Relaxed structures from a DFT study of interstitial H near the interface of amorphous Al2O3 on β-Ga2O3(-201)

They can include metastable forms and reference structures, such as a clean host or a free molecule. Learned potentials proposed many of the starting structures, and made any amorphous part.

A periodic cell (Al96Ga120HO324, charge -1), relaxed in HSE06:
541
Lattice="10.9108 10.5813 0 -10.2616 10.5813 0 0 0 25.3893" pbc="T T T"
Al 0.458 9.924 0.015
Al 0.78 20.528 0.019
Ga -4.621 8.689 0.125
Ga 5.955 8.703 0.102
Ga 3.99 17.251 0.214
Ga 1.629 4.306 0.335
Ga 3.872 6.478 0.265
Ga -0.711 2.264 0.358
Ga -2.429 10.732 0.426
Ga 8.142 10.736 0.402
Ga -0.39 12.831 0.358
Ga 2.013 14.814 0.446
O -5.15 6.952 0.776
O 3.695 15.446 0.816
O 3.265 4.805 0.999
O 5.518 7.047 0.966
O -2.976 9.077 1.025
O 7.606 9.096 1.035
O 0.975 2.718 1.065
O 0.322 5.527 1.123
O -5.826 9.944 1.105
O 4.773 9.994 1.102
O 1.32 13.238 1.071
O 0.725 16.091 1.07
O -2.234 6.145 1.17
O 2.687 7.606 1.236
O -0.662 11.042 1.172
O 9.914 11.053 1.166
O -6.384 12.475 1.249
O 4.209 12.508 1.238
O -4.048 14.595 1.16
O 6.527 14.605 1.159
O -1.852 16.721 1.191
O -0.08 8.484 1.301
O -8.745 10.438 1.314
O 1.859 10.401 1.302
O -3.618 12.007 1.267
O 6.978 12.032 1.262
O 2.932 18.279 1.297
O 0.226 19.08 1.319
O -1.776 3.388 1.427
O -1.42 13.965 1.443
Ga -4.129 5.895 2.006
Ga 3.238 9.225 2.097
Ga -5.955 14.319 2.141
Ga 4.666 14.349 2.074
Ga -3.768 16.478 2.086
Ga 1.079 7.158 2.191
Ga -1.893 8.017 2.186
Ga -7.377 9.287 2.168
Ga -8.204 12.208 2.21
Ga 2.414 12.171 2.226
Ga -1.573 18.627 2.185
Ga 1.363 17.78 2.257
Ga -5.199 11.367 2.413
Ga 5.39 11.382 2.416
Ga -1.192 4.954 2.472
Ga -2.994 13.484 2.462
Ga 7.596 13.49 2.48
Ga -0.864 15.532 2.485
Ga 0.276 10.087 2.612
Ga 0.58 20.701 2.618
O 5.262 15.898 3.114
O 2.767 3.15 3.249
O 4.95 5.301 3.157
O -3.478 7.372 3.15
O 7.174 7.372 3.227
O 3.086 13.8 3.153
O -0.705 6.727 3.265
O -6.949 10.955 3.296
O 3.643 10.975 3.293
O -4.757 13.105 3.337
O 5.832 13.112 3.338
O -0.346 17.299 3.269
O -2.915 4.641 3.365
O -6.302 8.19 3.426
O 4.287 8.197 3.433
O 1.503 8.809 3.386
O -1.324 9.456 3.437
O -2.591 15.227 3.363
O 2.402 16.615 3.436
O 1.808 19.424 3.413
O 0.615 1.088 3.472
O 2.068 6.031 3.454
O 9.263 9.463 3.456
O -4.131 10.258 3.513
O 6.454 10.264 3.516
O 0.949 11.649 3.468
O -0.069 3.935 3.591
O -1.941 12.353 3.6
O 8.644 12.354 3.612
O 0.268 14.508 3.582
Ga 3.785 6.499 3.952
Ga -4.604 8.541 4.013
Ga 5.991 8.542 4.013
Ga 4.113 17.078 3.953
Ga 1.66 4.351 4.07
Ga -2.463 10.684 4.145
Ga -0.25 12.838 4.135
Ga 1.991 14.94 4.07
Ga -0.582 2.27 4.152
Ga 8.117 10.689 4.156
Ga -0.823 6.879 5.127
Ga -7.067 11.105 5.146
Ga 3.527 11.098 5.144
Ga -0.501 17.466 5.134
Ga -3.016 4.768 5.208
Ga 1.395 8.943 5.225
Ga -4.879 13.227 5.194
Ga 5.711 13.227 5.194
Ga -2.695 15.35 5.213
Ga 1.711 19.537 5.252
O -1.318 5.211 5.74
O 0.853 7.281 5.748
O -5.366 11.54 5.716
O 5.222 11.542 5.721
O -3.183 13.664 5.75
O -0.99 15.789 5.727
O 1.181 17.863 5.746
O -7.515 9.436 5.754
O 3.07 9.434 5.751
O 7.402 13.667 5.759
O 1.503 4.484 5.944
O 3.677 6.604 5.87
O -4.717 8.706 5.9
O 5.871 8.708 5.904
O 1.831 15.066 5.937
O 4.002 17.183 5.867
O -0.708 2.386 6.004
O -4.164 5.955 5.964
O -1.966 8.049 5.96
O 0.225 10.153 5.984
O -2.566 10.834 5.99
O 8.018 10.837 6.001
O -8.19 12.284 5.989
O 2.401 12.289 5.973
O -0.379 12.963 5.99
O -6.022 14.415 5.966
O 4.562 14.416 5.957
O -3.838 16.535 5.971
O -1.636 18.632 5.973
O 0.543 20.743 6.002
Ga -6.481 8.352 6.939
Ga 4.104 8.35 6.938
Ga 5.184 15.963 6.947
Ga 0.509 1.134 6.994
Ga 2.685 3.251 6.978
Ga -0.289 4.144 6.989
Ga 4.858 5.383 6.95
Ga 1.907 6.232 6.955
Ga -3.525 7.489 6.96
Ga 7.06 7.491 6.963
Ga -1.343 9.585 6.979
Ga 9.239 9.59 6.994
Ga -4.326 10.482 6.969
Ga 6.259 10.482 6.973
Ga 0.838 11.709 6.976
Ga -2.148 12.606 7.005
Ga 8.436 12.61 7.016
Ga 3.011 13.83 6.975
Ga 0.036 14.722 6.982
Ga 2.232 16.814 6.956
O 0.921 2.903 8.002
O -1.853 3.576 8.014
O 3.111 5.028 7.994
O 0.353 5.664 8.005
O -5.306 7.128 7.98
O 5.281 7.129 7.982
O 2.531 7.782 7.954
O -3.124 9.233 7.991
O 7.462 9.233 7.998
O -5.867 9.895 7.975
O 4.716 9.895 7.975
O -0.94 11.359 8
O 9.642 11.362 8.013
O -3.712 12.029 7.994
O 6.872 12.03 8.003
O 1.247 13.484 7.994
O -1.527 14.155 8.002
O 3.435 15.608 7.992
O 0.676 16.244 7.998
O 2.855 18.364 7.953
O -2.497 6.427 8.227
O -0.312 8.526 8.227
O -8.716 10.646 8.232
O 1.87 10.647 8.223
O -6.534 12.773 8.22
O 4.051 12.773 8.218
O -4.362 14.902 8.223
O 6.221 14.903 8.223
O -2.171 17.006 8.226
O 0.015 19.106 8.232
Ga -3.005 4.763 8.805
Ga -0.802 6.851 8.792
Ga 1.388 8.961 8.769
Ga -7.016 11.087 8.762
Ga 3.568 11.087 8.761
Ga -4.851 13.226 8.789
Ga 5.733 13.228 8.792
Ga -2.677 15.341 8.802
Ga -0.477 17.43 8.792
Ga 1.714 19.541 8.775
Ga -5.407 7.251 9.845
Ga 5.179 7.25 9.847
Ga 0.796 3.042 9.859
Ga 2.989 5.15 9.861
Ga -3.23 9.361 9.852
Ga 7.355 9.361 9.859
Ga -1.057 11.487 9.857
Ga 9.527 11.489 9.867
Ga 1.122 13.622 9.852
Ga 3.313 15.731 9.86
O 0.312 1.357 10.41
O 2.497 3.469 10.407
O 4.679 5.585 10.435
O -3.719 7.684 10.423
O 6.868 7.684 10.424
O -1.542 9.807 10.413
O 9.044 9.807 10.418
O 0.638 11.937 10.403
O 2.821 14.049 10.404
O 5.003 16.167 10.435
O -0.361 4.233 10.642
O -6.57 8.432 10.629
O 4.017 8.433 10.629
O 1.266 9.085 10.632
O -4.389 10.565 10.618
O 6.196 10.566 10.622
O -7.131 11.213 10.626
O 3.455 11.213 10.625
O -2.213 12.685 10.637
O 8.371 12.687 10.645
O -0.035 14.813 10.637
O 1.59 19.666 10.636
O -3.105 4.889 10.674
O 1.839 6.333 10.676
O -0.908 6.987 10.661
O -4.957 13.347 10.655
O 5.627 13.349 10.658
O -2.779 15.469 10.672
O 2.163 16.914 10.675
O -0.583 17.567 10.661
Ga -5.938 9.981 11.626
Ga 4.647 9.981 11.628
Ga -8.903 10.859 11.628
Ga 1.683 10.859 11.625
Ga -3.774 12.105 11.646
Ga -1.915 3.655 11.66
Ga 0.264 5.764 11.687
Ga -2.691 6.631 11.71
Ga 2.462 7.871 11.665
Ga -0.496 8.734 11.663
Ga 6.81 12.106 11.651
Ga -6.723 12.99 11.662
Ga 3.862 12.991 11.663
Ga -1.589 14.233 11.656
Ga -4.556 15.109 11.709
Ga 6.029 15.11 11.711
Ga 0.588 16.343 11.686
Ga -2.365 17.212 11.71
Ga 2.786 18.452 11.667
Ga -0.171 19.315 11.667
O 0.12 10.291 12.618
O -8.276 12.394 12.63
O 2.31 12.393 12.628
O 0.444 20.873 12.621
O -4.261 6.071 12.698
O -2.059 8.18 12.656
O -7.709 9.61 12.668
O 2.877 9.611 12.669
O -5.527 11.753 12.714
O 5.058 11.755 12.718
O -3.327 13.879 12.736
O 7.256 13.882 12.741
O -6.132 14.542 12.656
O 4.452 14.543 12.658
O -3.936 16.652 12.697
O -1.735 18.76 12.658
O -0.871 2.581 12.839
O -1.464 5.42 12.774
O 0.686 7.54 12.788
O -4.901 8.913 12.839
O 5.686 8.913 12.839
O -2.738 11.028 12.84
O 7.846 11.029 12.844
O -0.545 13.16 12.835
O -1.138 16.001 12.771
O 1.01 18.121 12.789
O 1.3 4.679 12.858
O 1.624 15.26 12.859
O 3.468 6.847 12.956
O 3.791 17.427 12.958
Ga -1.041 11.482 13.348
Ga 0.824 3.001 13.391
Ga -3.217 9.353 13.417
Ga 7.369 9.353 13.42
Ga 9.545 11.484 13.351
Ga 1.148 13.581 13.39
Ga 2.97 5.15 13.455
Ga -5.421 7.272 13.467
Ga 5.166 7.272 13.466
Ga 3.292 15.731 13.458
Al -7.794 9.733 14.437
Al 2.794 9.731 14.438
Al -5.592 11.789 14.519
Al 4.994 11.79 14.523
Al -3.368 13.961 14.536
Al 7.215 13.962 14.541
Al -1.442 5.496 14.597
Al 0.561 7.645 14.603
Al -1.117 16.08 14.594
Al 0.884 18.228 14.604
O -6.138 10.151 14.936
O 4.449 10.152 14.937
O -3.964 12.34 14.993
O 6.621 12.341 14.998
O -2.037 3.878 15.073
O 0.192 5.978 15.116
O -8.966 10.828 15.139
O 1.623 10.825 15.143
O -1.709 14.461 15.065
O 0.517 16.56 15.114
O 0.739 2.91 15.217
O 2.161 8.239 15.162
O -1.172 11.558 15.184
O 9.411 11.561 15.185
O 1.064 13.485 15.216
O -4.587 15.111 15.208
O 5.997 15.111 15.217
O 2.484 18.822 15.161
O 2.883 5.043 15.261
O -2.566 6.677 15.318
O -5.238 7.372 15.31
O 5.348 7.373 15.31
O -3.317 9.489 15.256
O 7.267 9.492 15.259
O 3.205 15.62 15.265
O -2.242 17.259 15.316
O -0.6 8.758 15.404
O -6.733 12.888 15.357
O 3.853 12.887 15.365
O -0.278 19.339 15.404
Al -4.142 6.071 15.926
Al -3.819 16.651 15.919
Al -8.406 12.292 16.005
Al 2.179 12.289 16.013
Al -2.953 11.261 16.114
Al 7.631 11.259 16.118
Al -6.198 14.478 16.102
Al 4.388 14.477 16.11
Al -0.94 2.736 16.212
Al -5.019 9.053 16.163
Al 5.566 9.054 16.168
Al -0.083 10.358 16.174
Al 10.497 10.359 16.174
Al -0.615 13.317 16.207
Al 1.368 5.162 16.45
Al -2.126 8.295 16.432
Al 8.457 8.298 16.436
Al 1.693 15.743 16.449
Al 2.334 8.316 16.968
O -4.626 10.707 17.045
O -2.289 12.856 17.038
Al 2.657 18.899 16.967
O 0.108 1.377 17.118
O 5.96 10.71 17.053
O 0.434 11.956 17.121
O 8.296 12.846 17.053
O -0.094 4.174 17.186
O -1.871 10.212 17.238
O 8.719 10.211 17.237
O 0.233 14.753 17.18
O 1.5 6.789 17.346
O -3.837 8.079 17.339
O 6.75 8.086 17.344
O -6.64 9.044 17.25
O 3.946 9.048 17.251
O 1.823 17.371 17.343
O 2.664 4.187 17.426
O -3.65 5.249 17.397
O 2.989 14.77 17.434
O -3.334 15.837 17.394
O 1.361 20.048 17.447
O 1.038 9.466 17.45
O -7.66 11.611 17.537
O 2.926 11.611 17.549
O -1.279 7.194 17.708
O -5.164 14.104 17.659
O 5.422 14.101 17.672
O -0.957 17.774 17.709
Al -6.173 10.716 17.904
Al 4.414 10.714 17.916
Al -3.285 13.985 18.08
Al 7.303 13.983 18.087
Al -9.188 11.015 18.283
Al 1.398 11.01 18.291
Al -2.37 5.939 18.368
Al -2.062 16.529 18.369
Al 3.818 4.119 18.724
Al 0.325 7.417 18.702
Al 4.14 14.693 18.735
Al 0.647 17.994 18.696
Al -2.477 11.099 18.823
Al 8.119 11.111 18.826
Al -0.362 4.101 18.921
Al -0.048 14.686 18.91
O -2.116 4.247 18.973
O -1.798 14.835 18.964
Al -3.963 8.258 19.115
Al 6.617 8.267 19.122
O -3.639 12.478 19.135
O 6.95 12.49 19.163
O 0.098 5.747 19.562
O 2.091 7.9 19.627
O -5.897 11.012 19.649
O 0.429 16.323 19.557
O 2.423 18.479 19.619
O 4.162 5.566 19.66
O -3.109 6.794 19.723
O -5.669 8.33 19.71
O 4.906 8.327 19.705
O -3.049 9.62 19.706
O 7.55 9.626 19.701
O 4.693 11.015 19.663
O 4.493 16.139 19.669
O -2.79 17.385 19.728
O 0.474 2.866 19.85
O -0.292 8.591 19.918
O -9.097 10.745 19.947
O -1.138 11.265 19.901
O 9.47 11.267 19.891
O 0.775 13.454 19.855
O 0.037 19.161 19.922
O 1.472 10.755 19.959
O -6.774 13.504 19.974
O 3.798 13.514 20.002
Al 3.591 7.172 20.137
Al 3.925 17.752 20.121
Al -5.044 12.645 20.254
Al 5.538 12.636 20.28
Al 1.951 3.069 20.824
Al -6.183 9.709 20.785
Al 4.426 9.701 20.801
Al 2.248 13.649 20.82
Al 1.55 19.685 20.84
Al -0.052 1.274 20.903
Al 1.222 9.095 20.858
Al -1.535 9.6 20.869
Al 9.057 9.601 20.873
Al 0.25 11.852 20.909
O -4.419 14.292 20.924
O 6.123 14.29 20.97
Al 5.01 5.274 21.325
Al 0.324 5.815 21.316
Al 5.345 15.871 21.344
Al 0.624 16.397 21.308
Al -2.607 6.491 21.402
Al -2.309 17.078 21.411
O 1.653 4.652 21.646
O 1.972 15.241 21.664
O -1.355 5.236 21.845
O 4.047 6.84 21.824
O -6.508 6.852 21.802
O -7.68 9.413 21.756
O 2.92 9.436 21.765
O -1.048 15.817 21.838
O 1.564 1.808 21.938
O -1.964 8.036 21.915
O -0.002 10.241 21.923
O -4.859 12.04 21.946
O -1.62 18.606 21.928
O 0.341 20.817 21.913
O 0.878 7.342 21.992
O 5.601 9.291 22.033
O 5.726 12.043 21.975
O 1.869 12.414 21.958
O 1.216 17.892 22.002
O -4.191 6.238 22.074
O 6.369 6.233 22.074
O -5.064 9.316 22.081
O -1.088 2.212 22.242
O -0.79 12.789 22.242
O -2.456 10.529 22.338
O 8.155 10.549 22.314
O 4.201 4.276 22.607
Al -4.12 10.642 22.749
Al 6.492 10.629 22.738
Al -4.678 13.693 22.729
Al -5.122 7.642 22.822
Al 5.922 13.705 22.764
O 4.597 14.979 22.76
Al -1.7 3.732 22.913
Al 5.44 7.636 22.868
Al -1.4 14.315 22.902
Al 2.633 4.762 23.172
Al -1.012 11.23 23.219
Al 9.592 11.228 23.213
Al 2.959 15.351 23.162
O -3.404 3.692 23.488
Al -7.492 9.396 23.548
O -3.102 14.268 23.473
Al 3.083 9.445 23.566
Al 1.742 1.702 23.662
Al 0.894 7.348 23.734
Al -2.003 8.329 23.658
Al 2.039 12.321 23.683
Al 1.292 17.95 23.733
Al -1.643 18.869 23.677
O 6.923 7.942 24.003
O -3.702 7.982 23.98
O 2.116 3.353 24.138
O -7.211 11.09 24.092
O 3.355 11.152 24.108
O 2.353 14.01 24.144
O 1.776 5.908 24.22
O -0.815 7.072 24.242
O -6.339 8.145 24.18
O 4.353 8.386 24.178
O 1.506 8.925 24.248
O 2.514 16.721 24.21
O -0.401 17.621 24.248
H 4.321 5.91 24.262
O 1.843 19.528 24.261
O 0.24 1.019 24.352
O -0.864 4.157 24.43
O -1.187 9.741 24.405
O 9.411 9.726 24.397
O 0.548 11.609 24.357
O -5.014 12.992 24.391
O 5.585 13.007 24.411
O -0.551 14.736 24.413
O -4.408 10.5 24.501
O 6.236 10.53 24.5
O -2.014 12.266 24.695
O 8.593 12.264 24.681
Al -5.79 11.552 25.142
Al 4.813 11.553 25.142
Al -3.475 13.465 25.133
Al 7.138 13.455 25.15
Al -1.037 5.682 25.297
Al -0.683 16.241 25.308
